Relaxed structures: Cu2SnBr6

In Cu2SnBr6 at 4 GPa, every Cu atom was replaced by Li, Ag or Au. Each began in the structure of Cu2SnBr6, and the atoms and the lattice relaxed at 4 GPa within its symmetry.

Cu2SnBr6 (R-3), at 4 GPa, relaxed in vdW-DF3-opt1 (Quantum ESPRESSO):
{"group": "R-3", "cell": {"a": 6.473, "c": 17.359}, "sites": [["Br", "18f", 0.0147, 0.3174, 0.5799], ["Cu", "6c", 0, 0, 0.2654], ["Sn", "3a", 0, 0, 0]]}

Cu2SnBr6 (R-3), at 4 GPa, relaxed in optB88-vdW (CP2K):
{"group": "R-3", "cell": {"a": 6.598, "c": 17.634}, "sites": [["Br", "18f", 0.0139, 0.3165, 0.5796], ["Cu", "6c", 0, 0, 0.263], ["Sn", "3a", 0, 0, 0]]}

Li2SnBr6 (R-3), at 4 GPa, relaxed in HSE06+D3 (VASP):
{"group": "R-3", "cell": {"a": 6.396, "c": 17.548}, "sites": [["Br", "18f", 0.0014, 0.6627, 0.7518], ["Li", "6c", 0, 0, 0.3319], ["Sn", "3a", 0, 0, 0]]}

Li2SnBr6 (R-3), at 4 GPa, relaxed in rVV10 (our DFT code):
{"group": "R-3", "cell": {"a": 6.453, "c": 17.536}, "sites": [["Br", "18f", 0.0003, 0.6709, 0.4206], ["Li", "6c", 0, 0, 0.332], ["Sn", "3a", 0, 0, 0]]}

Li2SnBr6 (R-3), at 4 GPa, relaxed in r2SCAN+D3(BJ) (our DFT code):
{"group": "R-3", "cell": {"a": 6.39, "c": 17.528}, "sites": [["Br", "18f", 0.0001, 0.6629, 0.7524], ["Li", "6c", 0, 0, 0.332], ["Sn", "3a", 0, 0, 0]]}

Li2SnBr6 (R-3), at 4 GPa, relaxed in vdW-DF3-opt1 (Quantum ESPRESSO):
{"group": "R-3", "cell": {"a": 6.366, "c": 17.382}, "sites": [["Br", "18f", 0.0007, 0.33, 0.5796], ["Li", "6c", 0, 0, 0.3319], ["Sn", "3a", 0, 0, 0]]}

Ag2SnBr6 (R-3), at 4 GPa, relaxed in HSE06+D3 (VASP):
{"group": "R-3", "cell": {"a": 6.765, "c": 17.116}, "sites": [["Ag", "6c", 0, 0, 0.3002], ["Br", "18f", 0.0053, 0.6296, 0.755], ["Sn", "3a", 0, 0, 0]]}

Ag2SnBr6 (R-3), at 4 GPa, relaxed in rVV10 (our DFT code):
{"group": "R-3", "cell": {"a": 6.835, "c": 17.101}, "sites": [["Ag", "6c", 0, 0, 0.3106], ["Br", "18f", 0.0032, 0.3657, 0.7582], ["Sn", "3a", 0, 0, 0]]}

Ag2SnBr6 (R-3), at 4 GPa, relaxed in r2SCAN+D3(BJ) (our DFT code):
{"group": "R-3", "cell": {"a": 6.734, "c": 17.135}, "sites": [["Ag", "6c", 0, 0, 0.3067], ["Br", "18f", 0.0046, 0.6337, 0.7558], ["Sn", "3a", 0, 0, 0]]}

Ag2SnBr6 (R-3), at 4 GPa, relaxed in vdW-DF3-opt1 (Quantum ESPRESSO):
{"group": "R-3", "cell": {"a": 6.697, "c": 16.956}, "sites": [["Ag", "6c", 0, 0, 0.3096], ["Br", "18f", 0.0017, 0.3651, 0.7576], ["Sn", "3a", 0, 0, 0]]}

Au2SnBr6 (R-3), at 4 GPa, relaxed in HSE06+D3 (VASP) (doubtful: two programs disagree under rVV10):
{"group": "R-3", "cell": {"a": 6.66, "c": 17.734}, "sites": [["Au", "6c", 0, 0, 0.2534], ["Br", "18f", 0.0067, 0.6223, 0.2483], ["Sn", "3a", 0, 0, 0]]}

Au2SnBr6 (R-3), at 4 GPa, relaxed in rVV10 (our DFT code) (doubtful: two programs disagree under rVV10):
{"group": "R-3", "cell": {"a": 6.756, "c": 17.641}, "sites": [["Au", "6c", 0, 0, 0.2521], ["Br", "18f", 0.0161, 0.3897, 0.2467], ["Sn", "3a", 0, 0, 0]]}

Au2SnBr6 (R-3), at 4 GPa, relaxed in r2SCAN+D3(BJ) (our DFT code) (doubtful: two programs disagree under rVV10):
{"group": "R-3", "cell": {"a": 6.665, "c": 17.518}, "sites": [["Au", "6c", 0, 0, 0.2531], ["Br", "18f", 0.0097, 0.3854, 0.2476], ["Sn", "3a", 0, 0, 0]]}

Au2SnBr6 (R-3), at 4 GPa, relaxed in vdW-DF3-opt1 (Quantum ESPRESSO):
{"group": "R-3", "cell": {"a": 6.65, "c": 17.38}, "sites": [["Au", "6c", 0, 0, 0.2532], ["Br", "18f", 0.0151, 0.3884, 0.2468], ["Sn", "3a", 0, 0, 0]]}

Au2SnBr6 (R-3), at 4 GPa, relaxed in optB88-vdW (CP2K):
{"group": "R-3", "cell": {"a": 6.765, "c": 17.638}, "sites": [["Au", "6c", 0, 0, 0.253], ["Br", "18f", 0.016, 0.6283, 0.2467], ["Sn", "3a", 0, 0, 0]]}
